Relaxed structures: Fm-3m NaCl(100) on I-42d AgGaTe2(103)

9 cells of NaCl(100) on 2 of AgGaTe2(103), with [011] along [3-1-1]; the film is strained by +4.1% and −1.7% in the plane and −0.3% along its normal. The learned potential PET-MAD placed the film on the substrate, for up to three pairs of terminations. DFT then relaxed up to 6 Å on each side of the interface, with the rest of the substrate held and the rest of the film rigid, and the same atoms of each slab alone.

The interface (28 Ag, 63 Cl, 28 Ga, 63 Na and 56 Te atoms), relaxed in r2SCAN+rVV10:
238
Lattice="3.1598 11.2369 0 -12.6392 0 0 0 0 56" pbc="T T F"
Te -8.023 5.268 6.525
Te -1.703 5.268 6.525
Te -7.776 1.165 7.505
Te -1.456 1.165 7.505
Ga -6.829 3.585 7.852
Ga -0.509 3.585 7.852
Te -4.827 8.269 8.574
Te 1.492 8.269 8.574
Ag -9.311 6.118 8.797
Ag -2.991 6.118 8.797
Ga -3.533 10.475 8.829
Ga 2.787 10.475 8.829
Te -11.134 3.96 9.454
Te -4.814 3.96 9.454
Ag -9.41 1.78 9.707
Ag -3.09 1.78 9.707
Te -7.779 10.763 10.315
Te -1.459 10.763 10.315
Ga -6.304 8.566 10.725
Ga 0.016 8.566 10.725
Te -7.831 6.491 11.139
Te -1.511 6.491 11.139
Ga -6.295 4.383 11.582
Ga 0.024 4.383 11.582
Te -7.912 2.345 12.024
Te -1.593 2.345 12.024
Ag -6.32 0.103 12.429
Ag 0 0.103 12.429
Te -4.852 9.197 12.853
Te 1.468 9.197 12.853
Ag -9.479 7.055 13.277
Ag -3.16 7.055 13.277
Te -11.059 4.817 13.642
Te -4.74 4.817 13.642
Ga -9.479 2.769 14.126
Ga -3.16 2.769 14.126
Te -10.947 0.626 14.55
Te -4.628 0.626 14.55
Ga -6.32 9.72 14.974
Ga 0 9.72 14.974
Te -7.899 7.672 15.458
Te -1.58 7.672 15.458
Ag -6.32 5.434 15.822
Ag 0 5.434 15.822
Te -8.011 3.292 16.247
Te -1.692 3.292 16.247
Ag -6.32 1.149 16.671
Ag 0 1.149 16.671
Te -4.74 10.149 17.035
Te 1.58 10.149 17.035
Ga -9.479 8.1 17.519
Ga -3.16 8.1 17.519
Te -10.947 5.957 17.943
Te -4.628 5.957 17.943
Ga -9.479 3.814 18.368
Ga -3.16 3.814 18.368
Te -11.059 1.766 18.852
Te -4.74 1.766 18.852
Ag -6.32 10.766 19.216
Ag 0 10.766 19.216
Te -8.011 8.623 19.64
Te -1.692 8.623 19.64
Ag -6.32 6.48 20.064
Ag 0 6.48 20.064
Te -7.899 4.243 20.428
Te -1.58 4.243 20.428
Ga -6.32 2.195 20.913
Ga 0 2.195 20.913
Te -7.788 0.052 21.337
Te -1.468 0.052 21.337
Ga -9.479 9.146 21.761
Ga -3.16 9.146 21.761
Te -4.74 7.097 22.245
Te 1.58 7.097 22.245
Ag -9.479 4.86 22.609
Ag -3.16 4.86 22.609
Te -11.171 2.717 23.034
Te -4.852 2.717 23.034
Ag -9.479 0.575 23.458
Ag -3.16 0.575 23.458
Te -7.899 9.574 23.822
Te -1.58 9.574 23.822
Ga -6.32 7.526 24.306
Ga 0 7.526 24.306
Te -7.788 5.383 24.73
Te -1.468 5.383 24.73
Ga -6.29 3.262 25.161
Ga 0.046 3.262 25.179
Te -7.896 1.207 25.611
Te -1.541 1.194 25.59
Ag -3.221 10.168 26
Ag -9.428 10.212 26.093
Te 1.539 7.976 26.424
Te -4.853 7.966 26.465
Ag -9.143 5.867 27.103
Ag -2.828 5.891 27.087
Te -11.019 3.737 27.234
Te -4.682 3.742 27.17
Ga -3.107 1.654 27.646
Ga -9.388 1.685 27.719
Ga -6.824 8.416 28.084
Ga -0.412 8.401 28.054
Te -1.488 10.754 28.105
Te -7.81 10.788 28.291
Ag -6.872 4.329 28.718
Ag -0.582 4.34 28.793
Te -1.677 6.755 29.439
Te -7.994 6.703 29.471
Te -1.97 2.215 29.846
Te -8.252 2.302 29.917
Ag -0.435 0.005 29.984
Ag -6.158 0.636 30.093
Cl 1.998 9.942 32.277
Cl -1.994 11.198 32.525
Cl 0.893 6.152 32.743
Na -9.274 7.375 32.69
Na -0.528 8.578 32.668
Na -2.68 1.286 32.764
Na -10.306 3.615 32.812
Cl -4.104 3.736 32.841
Na -1.586 4.909 32.789
Na -5.471 6.193 32.828
Cl -6.855 8.681 32.793
Cl -0.101 2.387 32.888
Na -6.559 2.505 32.911
Cl -7.907 4.923 32.874
Cl -3.029 7.455 32.872
Na -4.429 9.886 32.908
Na -8.18 11.155 32.897
Cl -8.928 1.081 33.088
Cl -2.646 1.148 35.531
Na 0.884 6.163 35.524
Cl -9.336 7.466 35.541
Cl -0.51 8.71 35.489
Cl -6.472 2.413 35.637
Na -0.172 2.435 35.596
Cl -10.357 3.688 35.623
Na -4.047 3.708 35.577
Na -7.914 4.945 35.595
Cl -1.577 4.927 35.591
Cl -5.46 6.189 35.619
Na -2.98 7.414 35.588
Na -6.849 8.665 35.565
Cl -4.364 9.903 35.64
Na 1.925 9.919 35.576
Cl -8.294 11.143 35.628
Na -1.947 11.174 35.558
Na -8.967 1.182 35.695
Cl -8.957 1.183 38.368
Na -2.638 1.183 38.368
Na -6.5 2.432 38.368
Cl -0.18 2.432 38.368
Na -10.362 3.68 38.368
Cl -4.042 3.68 38.368
Cl -7.904 4.929 38.368
Na -1.584 4.929 38.368
Na -5.446 6.177 38.368
Cl 0.873 6.177 38.368
Na -9.308 7.426 38.368
Cl -2.989 7.426 38.368
Cl -6.851 8.674 38.368
Na -0.531 8.674 38.368
Na -4.393 9.923 38.368
Cl 1.926 9.923 38.368
Na -8.255 11.171 38.368
Cl -1.935 11.171 38.368
Na -8.957 1.183 41.136
Cl -2.638 1.183 41.136
Cl -6.5 2.432 41.136
Na -0.18 2.432 41.136
Cl -10.362 3.68 41.136
Na -4.042 3.68 41.136
Na -7.904 4.929 41.136
Cl -1.584 4.929 41.136
Cl -5.446 6.177 41.136
Na 0.873 6.177 41.136
Cl -9.308 7.426 41.136
Na -2.989 7.426 41.136
Na -6.851 8.674 41.136
Cl -0.531 8.674 41.136
Cl -4.393 9.923 41.136
Na 1.926 9.923 41.136
Cl -8.255 11.171 41.136
Na -1.935 11.171 41.136
Cl -8.957 1.183 43.905
Na -2.638 1.183 43.905
Na -6.5 2.432 43.905
Cl -0.18 2.432 43.905
Na -10.362 3.68 43.905
Cl -4.042 3.68 43.905
Cl -7.904 4.929 43.905
Na -1.584 4.929 43.905
Na -5.446 6.177 43.905
Cl 0.873 6.177 43.905
Na -9.308 7.426 43.905
Cl -2.989 7.426 43.905
Cl -6.851 8.674 43.905
Na -0.531 8.674 43.905
Na -4.393 9.923 43.905
Cl 1.926 9.923 43.905
Na -8.255 11.171 43.905
Cl -1.935 11.171 43.905
Na -8.947 1.191 46.692
Cl -2.636 1.185 46.661
Cl -6.498 2.434 46.661
Na -0.17 2.439 46.692
Cl -10.36 3.682 46.661
Na -4.032 3.688 46.692
Na -7.894 4.936 46.692
Cl -1.582 4.931 46.661
Cl -5.444 6.18 46.661
Na 0.883 6.185 46.692
Cl -9.306 7.428 46.661
Na -2.979 7.433 46.692
Na -6.841 8.682 46.692
Cl -0.529 8.677 46.661
Cl -4.391 9.925 46.661
Na 1.936 9.93 46.692
Cl -8.253 11.174 46.661
Na -1.926 11.179 46.692
Na -2.636 1.186 49.389
Na -6.498 2.434 49.389
Na -10.36 3.683 49.389
Na -1.583 4.931 49.389
Na -5.445 6.18 49.389
Na -9.307 7.428 49.389
Na -0.53 8.677 49.389
Na -4.392 9.925 49.389
Na -8.254 11.174 49.389
Cl -8.956 1.184 49.493
Cl -0.178 2.432 49.493
Cl -4.04 3.681 49.493
Cl -7.902 4.929 49.493
Cl 0.875 6.178 49.493
Cl -2.987 7.426 49.493
Cl -6.849 8.675 49.493
Cl 1.928 9.924 49.493
Cl -1.934 11.172 49.493

The strained slab of Fm-3m NaCl(100) alone (63 Cl and 63 Na atoms), relaxed in r2SCAN+rVV10:
126
Lattice="3.1598 11.2369 0 -12.6392 0 0 0 0 30.24" pbc="T T F"
Cl -8.957 1.185 6.767
Cl -0.178 2.431 6.768
Cl -4.037 3.685 6.768
Cl -7.897 4.922 6.77
Cl 0.876 6.177 6.765
Cl -2.987 7.43 6.766
Cl -6.847 8.672 6.765
Cl 1.929 9.924 6.768
Cl -1.935 11.178 6.766
Na -2.635 1.186 6.87
Na -6.503 2.448 6.871
Na -10.361 3.68 6.873
Na -1.581 4.932 6.871
Na -5.443 6.184 6.875
Na -9.303 7.425 6.871
Na -0.531 8.68 6.871
Na -4.391 9.93 6.87
Na -8.256 11.174 6.872
Na -8.954 1.183 9.555
Cl -2.635 1.182 9.594
Cl -6.497 2.431 9.595
Na -0.179 2.43 9.558
Cl -10.362 3.68 9.593
Na -4.038 3.681 9.557
Na -7.904 4.925 9.561
Cl -1.583 4.929 9.594
Cl -5.446 6.179 9.596
Na 0.875 6.177 9.558
Cl -9.309 7.425 9.591
Na -2.988 7.427 9.557
Na -6.849 8.672 9.559
Cl -0.531 8.675 9.594
Cl -4.393 9.924 9.594
Na 1.928 9.925 9.556
Cl -8.254 11.17 9.593
Na -1.934 11.171 9.556
Cl -8.957 1.183 12.35
Na -2.638 1.183 12.35
Na -6.5 2.432 12.35
Cl -0.18 2.432 12.35
Na -10.362 3.68 12.35
Cl -4.042 3.68 12.35
Cl -7.904 4.929 12.35
Na -1.584 4.929 12.35
Na -5.446 6.178 12.35
Cl 0.873 6.178 12.35
Na -9.308 7.426 12.35
Cl -2.989 7.426 12.35
Cl -6.851 8.675 12.35
Na -0.531 8.675 12.35
Na -4.393 9.923 12.35
Cl 1.927 9.923 12.35
Na -8.255 11.172 12.35
Cl -1.935 11.172 12.35
Na -8.957 1.183 15.118
Cl -2.638 1.183 15.118
Cl -6.5 2.432 15.118
Na -0.18 2.432 15.118
Cl -10.362 3.68 15.118
Na -4.042 3.68 15.118
Na -7.904 4.929 15.118
Cl -1.584 4.929 15.118
Cl -5.446 6.178 15.118
Na 0.873 6.178 15.118
Cl -9.308 7.426 15.118
Na -2.989 7.426 15.118
Na -6.851 8.675 15.118
Cl -0.531 8.675 15.118
Cl -4.393 9.923 15.118
Na 1.927 9.923 15.118
Cl -8.255 11.172 15.118
Na -1.935 11.172 15.118
Cl -8.957 1.183 17.887
Na -2.638 1.183 17.887
Na -6.5 2.432 17.887
Cl -0.18 2.432 17.887
Na -10.362 3.68 17.887
Cl -4.042 3.68 17.887
Cl -7.904 4.929 17.887
Na -1.584 4.929 17.887
Na -5.446 6.178 17.887
Cl 0.873 6.178 17.887
Na -9.308 7.426 17.887
Cl -2.989 7.426 17.887
Cl -6.851 8.675 17.887
Na -0.531 8.675 17.887
Na -4.393 9.923 17.887
Cl 1.927 9.923 17.887
Na -8.255 11.172 17.887
Cl -1.935 11.172 17.887
Cl -2.636 1.186 20.643
Cl -6.498 2.434 20.643
Cl -10.36 3.683 20.643
Cl -1.582 4.931 20.643
Cl -5.444 6.18 20.643
Cl -9.306 7.428 20.643
Cl -0.529 8.677 20.643
Cl -4.391 9.925 20.643
Cl -8.253 11.174 20.643
Na -8.947 1.191 20.674
Na -0.17 2.439 20.674
Na -4.032 3.688 20.674
Na -7.894 4.936 20.674
Na 0.883 6.185 20.674
Na -2.979 7.434 20.674
Na -6.841 8.682 20.674
Na 1.936 9.931 20.674
Na -1.926 11.179 20.674
Na -2.636 1.186 23.371
Na -6.498 2.434 23.371
Na -10.36 3.683 23.371
Na -1.583 4.931 23.371
Na -5.445 6.18 23.371
Na -9.307 7.428 23.371
Na -0.529 8.677 23.371
Na -4.391 9.925 23.371
Na -8.253 11.174 23.371
Cl -8.956 1.184 23.475
Cl -0.178 2.433 23.475
Cl -4.04 3.681 23.475
Cl -7.902 4.929 23.475
Cl 0.875 6.178 23.475
Cl -2.987 7.427 23.475
Cl -6.849 8.675 23.475
Cl 1.928 9.924 23.475
Cl -1.934 11.172 23.475

The interface (28 Ag, 63 Cl, 28 Ga, 63 Na and 56 Te atoms), relaxed in r2SCAN+rVV10:
238
Lattice="3.1598 11.2369 0 -12.6392 0 0 0 0 56" pbc="T T F"
Te -5.305 3.816 6.54
Te 1.015 3.816 6.54
Te -7.994 10.644 7.134
Te -1.674 10.644 7.134
Ag -9.665 5.353 7.37
Ag -3.345 5.353 7.37
Ag -10.078 1.885 7.782
Ag -3.758 1.885 7.782
Ga -6.75 9.004 8.527
Ga -0.43 9.004 8.527
Te -7.694 6.569 8.663
Te -1.375 6.569 8.663
Ga -6.243 4.318 8.883
Ga 0.077 4.318 8.883
Te -7.879 2.287 9.408
Te -1.559 2.287 9.408
Ag -12.327 0.142 9.545
Ag -6.008 0.142 9.545
Te -4.798 9.314 10.207
Te 1.522 9.314 10.207
Ag -9.587 7.042 10.672
Ag -3.267 7.042 10.672
Te -11.07 4.751 11.024
Te -4.75 4.751 11.024
Ga -9.43 2.735 11.478
Ga -3.111 2.735 11.478
Te -10.947 0.626 11.917
Te -4.628 0.626 11.917
Ga -6.32 9.72 12.341
Ga 0 9.72 12.341
Te -7.899 7.672 12.825
Te -1.58 7.672 12.825
Ag -6.32 5.434 13.189
Ag 0 5.434 13.189
Te -8.011 3.292 13.614
Te -1.692 3.292 13.614
Ag -6.32 1.149 14.038
Ag 0 1.149 14.038
Te -4.74 10.149 14.402
Te 1.58 10.149 14.402
Ga -9.479 8.1 14.886
Ga -3.16 8.1 14.886
Te -10.947 5.957 15.31
Te -4.628 5.957 15.31
Ga -9.479 3.814 15.734
Ga -3.16 3.814 15.734
Te -11.059 1.766 16.219
Te -4.74 1.766 16.219
Ag -6.32 10.766 16.583
Ag 0 10.766 16.583
Te -8.011 8.623 17.007
Te -1.692 8.623 17.007
Ag -6.32 6.48 17.431
Ag 0 6.48 17.431
Te -7.899 4.243 17.795
Te -1.58 4.243 17.795
Ga -6.32 2.195 18.28
Ga 0 2.195 18.28
Te -7.788 0.052 18.704
Te -1.468 0.052 18.704
Ga -9.479 9.146 19.128
Ga -3.16 9.146 19.128
Te -4.74 7.097 19.612
Te 1.58 7.097 19.612
Ag -9.479 4.86 19.976
Ag -3.16 4.86 19.976
Te -11.171 2.717 20.401
Te -4.852 2.717 20.401
Ag -9.479 0.575 20.825
Ag -3.16 0.575 20.825
Te -7.899 9.574 21.189
Te -1.58 9.574 21.189
Ga -6.32 7.526 21.673
Ga 0 7.526 21.673
Te -7.788 5.383 22.097
Te -1.468 5.383 22.097
Ga -6.32 3.24 22.521
Ga 0 3.24 22.521
Te -7.899 1.192 23.006
Te -1.58 1.192 23.006
Ag -9.479 10.191 23.37
Ag -3.16 10.191 23.37
Te -4.852 8.049 23.794
Te 1.468 8.049 23.794
Ag -9.479 5.906 24.218
Ag -3.16 5.906 24.218
Te -11.06 3.658 24.618
Te -4.754 3.671 24.61
Ga -9.446 1.62 25.065
Ga -3.127 1.648 25.06
Te -7.799 10.729 25.489
Te -1.502 10.769 25.465
Ga -6.297 8.641 25.926
Ga 0.005 8.695 25.924
Te -7.787 6.463 26.343
Te -1.462 6.473 26.348
Ag -6.193 4.232 26.958
Ag 0.221 4.315 27.005
Te -1.586 2.152 27.119
Te -7.978 2.097 27.188
Ag -3.21 11.045 27.723
Ag -9.435 11.079 27.715
Ga -3.534 6.68 27.845
Ga -9.845 6.841 27.822
Te -4.884 8.861 28.141
Te 1.418 8.991 28.13
Ga -3.619 2.342 28.718
Ga -10.08 2.524 28.664
Te -4.591 4.731 29.18
Te -10.857 4.949 29.221
Te -4.534 0.288 29.7
Te -11.304 0.824 29.928
Cl -6.847 2.314 32.736
Cl -1.899 4.755 32.668
Cl -5.753 6.018 32.742
Cl -9.622 7.244 32.652
Cl -0.853 8.506 32.704
Cl -4.692 9.745 32.707
Na -9.28 0.975 32.813
Na -0.425 2.228 32.819
Cl -10.65 3.527 32.8
Na 0.551 6.008 32.823
Na -3.297 7.266 32.848
Na -2.249 11.07 32.815
Cl -2.872 1.042 32.892
Na -4.35 3.487 32.863
Na -8.208 4.769 32.86
Na -7.144 8.486 32.851
Na 1.572 9.752 32.873
Cl -8.59 10.873 32.994
Na -6.818 2.267 35.544
Na -1.886 4.746 35.527
Na -9.62 7.26 35.529
Na -0.854 8.51 35.541
Na -4.704 9.754 35.535
Cl -9.259 1.006 35.577
Na -2.932 1.012 35.602
Cl -0.476 2.275 35.593
Na -10.663 3.507 35.571
Cl -4.356 3.52 35.584
Cl -8.215 4.772 35.585
Na -5.752 6.004 35.561
Cl 0.559 6.014 35.559
Cl -3.293 7.248 35.571
Cl -7.146 8.475 35.591
Cl 1.6 9.724 35.608
Na -8.57 10.991 35.65
Cl -2.251 11.008 35.566
Na -9.266 1.01 38.351
Cl -2.947 1.01 38.351
Cl -6.809 2.259 38.351
Na -0.489 2.259 38.351
Cl -10.671 3.507 38.351
Na -4.351 3.507 38.351
Na -8.213 4.756 38.351
Cl -1.893 4.756 38.351
Cl -5.755 6.004 38.351
Na 0.564 6.004 38.351
Cl -9.617 7.253 38.351
Na -3.298 7.253 38.351
Na -7.16 8.502 38.351
Cl -0.84 8.502 38.351
Cl -4.702 9.75 38.351
Na 1.618 9.75 38.351
Cl -8.564 10.998 38.351
Na -2.244 10.998 38.351
Cl -9.266 1.01 41.119
Na -2.947 1.01 41.119
Na -6.809 2.259 41.119
Cl -0.489 2.259 41.119
Na -10.671 3.507 41.119
Cl -4.351 3.507 41.119
Cl -8.213 4.756 41.119
Na -1.893 4.756 41.119
Na -5.755 6.004 41.119
Cl 0.564 6.004 41.119
Na -9.617 7.253 41.119
Cl -3.298 7.253 41.119
Cl -7.16 8.502 41.119
Na -0.84 8.502 41.119
Na -4.702 9.75 41.119
Cl 1.618 9.75 41.119
Na -8.564 10.998 41.119
Cl -2.244 10.998 41.119
Na -9.266 1.01 43.888
Cl -2.947 1.01 43.888
Cl -6.809 2.259 43.888
Na -0.489 2.259 43.888
Cl -10.671 3.507 43.888
Na -4.351 3.507 43.888
Na -8.213 4.756 43.888
Cl -1.893 4.756 43.888
Cl -5.755 6.004 43.888
Na 0.564 6.004 43.888
Cl -9.617 7.253 43.888
Na -3.298 7.253 43.888
Na -7.16 8.502 43.888
Cl -0.84 8.502 43.888
Cl -4.702 9.75 43.888
Na 1.618 9.75 43.888
Cl -8.564 10.998 43.888
Na -2.244 10.998 43.888
Cl -9.264 1.013 46.644
Cl -0.487 2.261 46.644
Cl -4.349 3.51 46.644
Cl -8.211 4.758 46.644
Cl 0.566 6.007 46.644
Cl -3.296 7.255 46.644
Cl -7.158 8.504 46.644
Cl 1.62 9.752 46.644
Cl -2.242 11.001 46.644
Na -2.937 1.018 46.675
Na -6.799 2.266 46.675
Na -10.661 3.515 46.675
Na -1.884 4.763 46.675
Na -5.746 6.012 46.675
Na -9.608 7.26 46.675
Na -0.83 8.509 46.675
Na -4.692 9.757 46.675
Na -8.554 11.006 46.675
Na -9.265 1.013 49.372
Na -0.487 2.261 49.372
Na -4.349 3.51 49.372
Na -8.211 4.758 49.372
Na 0.566 6.007 49.372
Na -3.296 7.255 49.372
Na -7.158 8.504 49.372
Na 1.619 9.752 49.372
Na -2.243 11.001 49.372
Cl -2.945 1.011 49.476
Cl -6.807 2.259 49.476
Cl -10.669 3.508 49.476
Cl -1.892 4.756 49.476
Cl -5.754 6.005 49.476
Cl -9.616 7.253 49.476
Cl -0.838 8.502 49.476
Cl -4.7 9.751 49.476
Cl -8.562 10.999 49.476
